Relaxed crystal structures

Ca5Pd6Ge6 (Im-3m), relaxed in r2SCAN:
{"group": "Im-3m", "cell": {"a": 8.771}, "sites": [["Ca", "2a", 0, 0, 0], ["Ca", "8c", 0.25, 0.25, 0.25], ["Pd", "12d", 0.25, 0, 0.5], ["Ge", "12e", 0.3481, 0, 0]]}

Ca2Pd2Cd (C2/c), relaxed in r2SCAN:
{"group": "C2/c", "cell": {"a": 10.123, "b": 5.662, "c": 8.209, "beta": 105.72}, "sites": [["Ca", "8f", 0.1486, 0.1484, 0.1487], ["Pd", "8f", 0.1346, 0.3603, 0.5047], ["Cd", "4e", 0, 0.6584, 0.25]]}
